Relaxed structures from a DFT study of H at the coincidence interface of Cu(111) with bcc Ta(110)

They can include metastable forms and reference structures, such as a clean host or a free molecule. Learned potentials proposed many of the starting structures, and made any amorphous part.

A periodic cell (Cu97HTa40), relaxed in r2SCAN with the first 24 atoms held:
138
Lattice="7.5846 4.379 0 -2.5282 8.7579 0 0.9129 1.7468 23.9855" pbc="T T T"
Ta 0.338 3.872 20.048
Ta 3.619 4.77 20.002
Ta 6.896 5.652 20.015
Ta 4.634 7.392 20.05
Ta -0.975 8.268 20.037
Ta 0.043 10.903 19.997
Ta 3.338 11.817 20.033
Ta 1.357 6.507 20.109
Ta 2.33 9.189 20.098
Ta 5.619 10.016 20.083
Cu 1.108 2.26 22.237
Cu 2.27 4.449 22.222
Cu 5.094 4.63 22.236
Cu 1.385 11.192 22.22
Cu 3.554 6.615 22.31
Cu 6.22 6.824 22.319
Cu 0.084 9.008 22.298
Cu 5.026 13.202 22.303
Cu 4.904 8.844 22.408
Cu 3.815 10.988 22.425
Cu 6.289 11.154 22.401
Cu 7.389 9.021 22.455
Cu 1.112 6.769 22.619
Cu 2.482 8.844 22.604
Cu 2.825 2.082 0.347
Cu 0.268 2.036 0.42
Cu 4.08 4.239 0.411
Cu 6.605 4.229 0.4
Cu -0.954 8.663 0.384
Cu 2.822 10.806 0.426
Cu 1.54 4.204 0.507
Cu 5.328 6.411 0.512
Cu 1.551 8.643 0.516
Cu 4.093 8.594 0.519
Cu 5.369 10.831 0.46
Cu -1.009 4.232 0.6
Cu 2.821 6.377 0.561
Cu 0.266 6.454 0.611
Cu 1.586 1.329 2.482
Cu 2.846 3.503 2.517
Cu 5.372 3.504 2.5
Cu 6.635 5.684 2.517
Cu 1.566 10.087 2.53
Cu 4.086 10.069 2.538
Cu 5.37 12.271 2.501
Cu 0.302 3.487 2.57
Cu -0.991 5.688 2.614
Cu 1.55 5.678 2.604
Cu 4.094 5.673 2.568
Cu 0.286 7.903 2.585
Cu 2.809 7.873 2.582
Cu 5.332 7.861 2.6
Cu 0.331 0.576 4.567
Cu 1.595 2.766 4.595
Cu 4.118 2.769 4.595
Cu 2.836 4.952 4.627
Cu 5.38 4.952 4.587
Cu -0.968 7.139 4.644
Cu 4.078 7.131 4.645
Cu 6.629 7.136 4.61
Cu 0.314 9.342 4.625
Cu 2.829 9.323 4.634
Cu 4.11 11.512 4.589
Cu 0.295 4.944 4.652
Cu 1.553 7.141 4.662
Cu 5.341 9.313 4.657
Cu 0.332 2.027 6.629
Cu 6.653 4.203 6.62
Cu 2.865 2.031 6.685
Cu 1.587 4.218 6.683
Cu 4.121 4.226 6.652
Cu 0.307 6.394 6.732
Cu 2.823 6.406 6.726
Cu 5.37 6.412 6.659
Cu -0.951 8.583 6.69
Cu 1.575 8.59 6.739
Cu 4.09 8.567 6.747
Cu 6.633 8.583 6.708
Cu 2.851 10.758 6.678
Cu 5.361 10.752 6.714
Cu 6.661 5.655 8.637
Cu 0.356 3.473 8.731
Cu 2.897 3.513 8.728
Cu 4.138 5.703 8.724
Cu -0.954 10.062 8.703
Cu 2.845 12.195 8.662
Cu 5.329 12.197 8.744
Cu 1.591 5.647 8.827
Cu -0.936 5.663 8.805
Cu 0.31 7.847 8.792
Cu 5.412 7.864 8.795
Cu 4.082 9.994 8.826
Cu 1.585 10.061 8.818
Cu 2.833 7.825 8.884
Cu 5.441 4.828 10.613
Cu 1.72 2.786 10.768
Cu 6.771 6.99 10.774
Cu 0.206 9.369 10.76
Cu 5.338 13.632 10.78
Cu 0.304 4.811 10.896
Cu 3.025 5.077 10.854
Cu -1.05 7.173 10.852
Cu 5.404 9.383 10.922
Cu 3.832 11.377 10.886
Cu 1.418 7.011 10.983
Cu 4.321 7.177 10.963
Cu 2.642 9.179 10.991
H 2.968 3.542 11.729
Ta 1.724 11.355 12.922
Ta 0.922 1.701 13.097
Ta 1.899 4.364 13.137
Ta 5.25 5.307 13.09
Ta 6.26 7.915 13.145
Ta 4.96 12.23 13.116
Ta -0.339 6.125 13.171
Ta 2.949 6.987 13.18
Ta 0.725 8.714 13.154
Ta 3.996 9.609 13.183
Ta 0.076 10.915 15.344
Ta 0.311 3.92 15.444
Ta 3.595 4.789 15.387
Ta 6.886 5.671 15.4
Ta -0.964 8.294 15.424
Ta 2.341 9.178 15.45
Ta 3.32 11.802 15.378
Ta 1.324 6.547 15.47
Ta 4.605 7.418 15.451
Ta 5.612 10.051 15.47
Ta 0.953 1.714 17.708
Ta 1.964 4.346 17.725
Ta 5.241 5.217 17.71
Ta 1.696 11.351 17.701
Ta 4.991 12.229 17.74
Ta -0.314 6.092 17.794
Ta 2.966 6.98 17.785
Ta 6.255 7.843 17.759
Ta 0.694 8.723 17.763
Ta 3.971 9.61 17.783

A slab (Cu98HTa40), relaxed in r2SCAN with the first 24 atoms held:
139
Lattice="7.5846 4.379 0 -2.5282 8.7579 0 0 0 34.55" pbc="T T F"
Ta 2.571 2.145 13.294
Ta 0.338 3.872 13.345
Ta 3.619 4.77 13.299
Ta 6.896 5.652 13.312
Ta 4.634 7.392 13.348
Ta -0.975 8.268 13.334
Ta 3.338 11.817 13.331
Ta 1.357 6.507 13.406
Ta 2.33 9.189 13.396
Ta 5.619 10.016 13.38
Cu 1.108 2.26 15.534
Cu 3.913 2.434 15.518
Cu 2.27 4.449 15.52
Cu 5.094 4.63 15.534
Cu 7.554 4.444 15.601
Cu 3.554 6.615 15.607
Cu 6.22 6.824 15.617
Cu 0.084 9.008 15.596
Cu -1.296 6.775 15.698
Cu 4.904 8.844 15.705
Cu 3.815 10.988 15.722
Cu -0.196 4.642 15.753
Cu 1.112 6.769 15.916
Cu 2.482 8.844 15.901
H 5.722 3.602 5.418
Ta 0.965 1.706 6.501
Ta 4.27 2.574 6.455
Ta 1.961 4.331 6.503
Ta 5.233 5.228 6.502
Ta -0.314 6.098 6.505
Ta 2.941 6.966 6.506
Ta 6.281 7.852 6.505
Ta 0.675 8.708 6.507
Ta 4.008 9.536 6.513
Ta 4.964 12.209 6.457
Ta 2.598 2.142 8.713
Ta 0.317 3.9 8.729
Ta 3.602 4.774 8.713
Ta 6.888 5.65 8.713
Ta 1.323 6.526 8.748
Ta 4.61 7.405 8.738
Ta -0.951 8.271 8.736
Ta 2.337 9.153 8.734
Ta 5.628 10.033 8.733
Ta 3.356 11.771 8.709
Ta 0.954 1.704 11.03
Ta 4.234 2.581 11.033
Ta 1.963 4.342 11.036
Ta 5.239 5.218 11.03
Ta -0.313 6.079 11.088
Ta 2.963 6.974 11.083
Ta 6.255 7.838 11.069
Ta 0.701 8.707 11.074
Ta 3.98 9.598 11.083
Ta 4.998 12.217 11.05
Cu 3.729 3.842 17.625
Cu -0.074 1.613 17.684
Cu 2.48 1.668 17.66
Cu 1.172 3.797 17.704
Cu 6.259 3.811 17.703
Cu 4.985 5.999 17.692
Cu -1.307 8.217 17.736
Cu 2.446 5.963 17.789
Cu 3.731 8.138 17.84
Cu 6.234 8.171 17.793
Cu 2.46 10.405 17.787
Cu 5.004 10.357 17.796
Cu -0.103 5.993 17.876
Cu 1.174 8.215 17.882
Cu 1.212 0.911 19.779
Cu -0.055 3.076 19.809
Cu 2.478 3.099 19.763
Cu 4.993 3.104 19.796
Cu 3.74 5.269 19.798
Cu 6.267 5.277 19.782
Cu 3.715 9.646 19.848
Cu 1.189 9.677 19.846
Cu 4.989 11.848 19.807
Cu -1.348 5.253 19.878
Cu 1.197 5.256 19.851
Cu 2.452 7.445 19.874
Cu 4.994 7.441 19.852
Cu -0.087 7.464 19.878
Cu 1.214 2.364 21.863
Cu 3.732 2.373 21.877
Cu -0.066 4.539 21.908
Cu 2.473 4.547 21.879
Cu 5.003 4.555 21.87
Cu 7.529 4.554 21.864
Cu -1.343 6.734 21.91
Cu 1.19 6.729 21.919
Cu 3.727 6.728 21.904
Cu 6.266 6.734 21.887
Cu -0.07 8.934 21.897
Cu 2.454 8.926 21.908
Cu 4.979 8.917 21.914
Cu 3.725 11.121 21.882
Cu -0.053 1.624 23.942
Cu 2.47 1.628 23.949
Cu 3.737 3.817 23.947
Cu 6.264 3.816 23.943
Cu 1.207 3.811 23.951
Cu -0.07 5.997 23.971
Cu 2.464 5.997 23.963
Cu 4.999 6 23.955
Cu -1.329 8.193 23.957
Cu 1.195 8.19 23.968
Cu 3.723 8.186 23.968
Cu 6.255 8.187 23.964
Cu 2.465 10.384 23.955
Cu 4.986 10.378 23.965
Cu 1.205 0.897 26.01
Cu -0.06 3.084 26.012
Cu 2.47 3.087 26.011
Cu 4.998 3.087 26.009
Cu -1.331 5.272 26.024
Cu 1.2 5.272 26.019
Cu 3.732 5.275 26.015
Cu 6.263 5.275 26.008
Cu -0.066 7.463 26.023
Cu 2.462 7.461 26.023
Cu 4.992 7.462 26.02
Cu 1.201 9.655 26.016
Cu 3.726 9.652 26.02
Cu 4.993 11.843 26.014
Cu 1.205 2.358 28.052
Cu 3.732 2.359 28.054
Cu -0.063 4.546 28.06
Cu 2.467 4.547 28.056
Cu 4.997 4.548 28.052
Cu 7.524 4.548 28.053
Cu -1.328 6.736 28.063
Cu 1.2 6.735 28.065
Cu 3.729 6.735 28.062
Cu 6.26 6.736 28.055
Cu -0.062 8.926 28.059
Cu 2.464 8.925 28.063
Cu 4.992 8.925 28.064
Cu 3.73 11.116 28.057

A slab (Cu98HTa40), relaxed in r2SCAN with the first 24 atoms held:
139
Lattice="7.5846 4.379 0 -2.5282 8.7579 0 0 0 34.55" pbc="T T F"
Ta 2.571 2.145 13.294
Ta 0.338 3.872 13.345
Ta 3.619 4.77 13.299
Ta 6.896 5.652 13.312
Ta 4.634 7.392 13.348
Ta -0.975 8.268 13.334
Ta 3.338 11.817 13.331
Ta 1.357 6.507 13.406
Ta 2.33 9.189 13.396
Ta 5.619 10.016 13.38
Cu 1.108 2.26 15.534
Cu 3.913 2.434 15.518
Cu 2.27 4.449 15.52
Cu 5.094 4.63 15.534
Cu 7.554 4.444 15.601
Cu 3.554 6.615 15.607
Cu 6.22 6.824 15.617
Cu 0.084 9.008 15.596
Cu -1.296 6.775 15.698
Cu 4.904 8.844 15.705
Cu 3.815 10.988 15.722
Cu -0.196 4.642 15.753
Cu 1.112 6.769 15.916
Cu 2.482 8.844 15.901
Ta 0.951 1.713 6.494
Ta 4.236 2.577 6.497
Ta 1.959 4.343 6.498
Ta 5.245 5.208 6.495
Ta -0.32 6.087 6.51
Ta 2.972 6.967 6.508
Ta 6.254 7.839 6.503
Ta 0.694 8.71 6.507
Ta 3.988 9.59 6.51
Ta 4.999 12.218 6.502
Ta 2.593 2.145 8.711
Ta 0.313 3.902 8.725
Ta 3.601 4.775 8.712
Ta 6.89 5.65 8.712
Ta 1.326 6.527 8.744
Ta 4.612 7.403 8.733
Ta -0.944 8.274 8.732
Ta 2.342 9.15 8.742
Ta 5.626 10.027 8.744
Ta 3.355 11.777 8.721
Ta 0.956 1.707 11.03
Ta 4.232 2.579 11.037
Ta 1.962 4.343 11.04
Ta 5.24 5.213 11.033
Ta -0.312 6.077 11.094
Ta 2.966 6.974 11.076
Ta 6.252 7.836 11.064
Ta 0.701 8.705 11.075
Ta 3.981 9.598 11.086
Ta 5.002 12.217 11.054
Cu 3.726 3.844 17.623
Cu -0.076 1.615 17.683
Cu 2.478 1.669 17.659
Cu 1.169 3.8 17.704
Cu 6.258 3.813 17.702
Cu 4.983 6.002 17.691
Cu -1.31 8.219 17.735
Cu 2.442 5.964 17.789
Cu 3.729 8.139 17.839
Cu 6.232 8.174 17.794
Cu 2.458 10.406 17.787
Cu 5.001 10.359 17.796
Cu -0.106 5.995 17.875
Cu 1.171 8.216 17.88
Cu 1.208 0.915 19.777
Cu -0.059 3.08 19.807
Cu 2.473 3.103 19.761
Cu 4.988 3.108 19.791
Cu 3.736 5.274 19.795
Cu 6.264 5.281 19.78
Cu 3.71 9.649 19.847
Cu 1.184 9.679 19.844
Cu 4.985 11.851 19.808
Cu -1.354 5.257 19.879
Cu 1.191 5.261 19.853
Cu 2.447 7.448 19.871
Cu 4.99 7.445 19.852
Cu -0.093 7.468 19.876
Cu 1.205 2.368 21.864
Cu 3.726 2.378 21.87
Cu -0.074 4.544 21.905
Cu 2.467 4.552 21.874
Cu 4.997 4.561 21.865
Cu 7.524 4.561 21.861
Cu -1.348 6.738 21.914
Cu 1.181 6.737 21.919
Cu 3.721 6.734 21.902
Cu 6.262 6.739 21.884
Cu -0.076 8.937 21.895
Cu 2.447 8.928 21.906
Cu 4.973 8.922 21.915
Cu 3.718 11.126 21.878
Cu 2.464 1.633 23.941
Cu 1.198 3.819 23.944
Cu 3.729 3.824 23.939
Cu 6.257 3.825 23.935
Cu 4.993 6.007 23.948
Cu 2.455 10.389 23.947
Cu -0.065 1.629 23.951
Cu -0.072 6 23.978
Cu 2.454 6.005 23.955
Cu -1.336 8.201 23.955
Cu 1.187 8.203 23.977
Cu 3.714 8.191 23.968
Cu 6.248 8.193 23.963
Cu 4.976 10.387 23.962
Cu 1.198 0.905 26.003
Cu -0.068 3.094 26.005
Cu 2.46 3.093 25.996
Cu 4.99 3.093 25.993
Cu -1.341 5.28 26.018
Cu 1.21 5.27 26.039
Cu 3.724 5.282 26
Cu 6.236 5.272 26.029
Cu -0.075 7.468 26.017
Cu 2.45 7.466 26.018
Cu 4.984 7.467 26.015
Cu 1.191 9.683 26.037
Cu 3.714 9.657 26.014
Cu 4.984 11.852 26.009
Cu 1.177 2.354 28.035
Cu 7.513 4.55 28.048
Cu 3.718 6.766 28.043
Cu 3.739 11.111 28.039
Cu 3.722 2.37 28.101
Cu -0.073 4.551 28.052
Cu 2.461 4.553 28.1
Cu 4.983 4.553 28.097
Cu -1.33 6.745 28.059
Cu 1.192 6.743 28.06
Cu 6.246 6.742 28.05
Cu -0.073 8.933 28.054
Cu 2.452 8.938 28.056
Cu 4.989 8.932 28.058
H 3.721 3.826 29.031

A slab (Cu98HTa40), relaxed in r2SCAN with the first 24 atoms held:
139
Lattice="7.5846 4.379 0 -2.5282 8.7579 0 0 0 34.55" pbc="T T F"
Ta 2.571 2.145 13.294
Ta 0.338 3.872 13.345
Ta 3.619 4.77 13.299
Ta 6.896 5.652 13.312
Ta 4.634 7.392 13.348
Ta -0.975 8.268 13.334
Ta 3.338 11.817 13.331
Ta 1.357 6.507 13.406
Ta 2.33 9.189 13.396
Ta 5.619 10.016 13.38
Cu 1.108 2.26 15.534
Cu 3.913 2.434 15.518
Cu 2.27 4.449 15.52
Cu 5.094 4.63 15.534
Cu 7.554 4.444 15.601
Cu 3.554 6.615 15.607
Cu 6.22 6.824 15.617
Cu 0.084 9.008 15.596
Cu -1.296 6.775 15.698
Cu 4.904 8.844 15.705
Cu 3.815 10.988 15.722
Cu -0.196 4.642 15.753
Cu 1.112 6.769 15.916
Cu 2.482 8.844 15.901
Ta 0.951 1.712 6.494
Ta 4.236 2.578 6.497
Ta 1.959 4.343 6.498
Ta 5.245 5.208 6.495
Ta -0.32 6.087 6.509
Ta 2.972 6.968 6.509
Ta 6.254 7.84 6.503
Ta 0.694 8.711 6.507
Ta 3.988 9.59 6.51
Ta 4.999 12.218 6.501
Ta 2.593 2.145 8.711
Ta 0.313 3.902 8.725
Ta 3.601 4.775 8.712
Ta 6.89 5.651 8.712
Ta 1.326 6.527 8.743
Ta 4.612 7.403 8.734
Ta -0.944 8.274 8.731
Ta 2.342 9.15 8.742
Ta 5.627 10.028 8.744
Ta 3.355 11.778 8.721
Ta 0.956 1.707 11.03
Ta 4.231 2.579 11.037
Ta 1.962 4.342 11.039
Ta 5.24 5.213 11.033
Ta -0.311 6.076 11.094
Ta 2.967 6.973 11.077
Ta 6.252 7.836 11.064
Ta 0.701 8.705 11.075
Ta 3.982 9.598 11.086
Ta 5.002 12.218 11.054
Cu 3.727 3.844 17.625
Cu -0.077 1.614 17.684
Cu 2.479 1.669 17.658
Cu 1.17 3.797 17.703
Cu 6.256 3.813 17.703
Cu 4.983 6 17.69
Cu -1.31 8.219 17.736
Cu 2.445 5.964 17.789
Cu 3.73 8.138 17.839
Cu 6.232 8.172 17.792
Cu 2.457 10.407 17.785
Cu 5.002 10.358 17.795
Cu -0.106 5.994 17.874
Cu 1.172 8.217 17.88
Cu 1.207 0.915 19.776
Cu -0.06 3.078 19.808
Cu 2.474 3.101 19.762
Cu 4.988 3.107 19.793
Cu 1.192 5.258 19.848
Cu 3.736 5.272 19.799
Cu 6.262 5.28 19.784
Cu 3.711 9.649 19.843
Cu 1.185 9.68 19.844
Cu 4.984 11.85 19.805
Cu -1.353 5.254 19.877
Cu 2.449 7.449 19.872
Cu 4.991 7.442 19.851
Cu -0.091 7.466 19.872
Cu 1.207 2.369 21.863
Cu 3.726 2.376 21.876
Cu -0.072 4.539 21.902
Cu 2.467 4.55 21.877
Cu 4.997 4.557 21.872
Cu 7.522 4.558 21.858
Cu -1.35 6.736 21.904
Cu 1.184 6.732 21.912
Cu 3.722 6.733 21.902
Cu 6.26 6.737 21.891
Cu -0.077 8.937 21.89
Cu 2.45 8.931 21.904
Cu 4.971 8.92 21.912
Cu 3.718 11.123 21.881
Cu -0.058 1.628 23.945
Cu 2.462 1.631 23.945
Cu 3.726 3.821 23.946
Cu 6.258 3.819 23.942
Cu -1.34 8.2 23.944
Cu 1.2 3.818 23.953
Cu -0.078 5.997 23.958
Cu 2.456 6.003 23.959
Cu 4.989 6.005 23.952
Cu 1.191 8.198 23.955
Cu 3.712 8.191 23.97
Cu 6.247 8.196 23.963
Cu 2.454 10.389 23.958
Cu 4.978 10.384 23.961
Cu 1.205 0.891 26.018
Cu -0.069 3.089 26.005
Cu 2.461 3.089 26.003
Cu 4.989 3.093 26.001
Cu -1.335 5.288 26.031
Cu 1.188 5.289 26.027
Cu 3.721 5.279 26.009
Cu 6.254 5.281 26.001
Cu -0.074 7.467 25.981
Cu 2.441 7.464 26.032
Cu 4.982 7.467 26.012
Cu 1.186 9.651 26.025
Cu 3.718 9.658 26.014
Cu 4.996 11.846 26.021
Cu 1.201 2.357 28.042
Cu 3.722 2.364 28.044
Cu 2.457 4.555 28.047
Cu 4.981 4.55 28.046
Cu 7.494 4.567 28.044
Cu 6.243 6.741 28.049
Cu 3.726 11.124 28.048
Cu -0.069 4.523 28.051
Cu -1.327 6.746 28.101
Cu 1.184 6.744 28.107
Cu 3.718 6.742 28.051
Cu -0.07 8.922 28.1
Cu 2.477 8.944 28.055
Cu 4.988 8.933 28.054
H -0.073 7.475 29.046
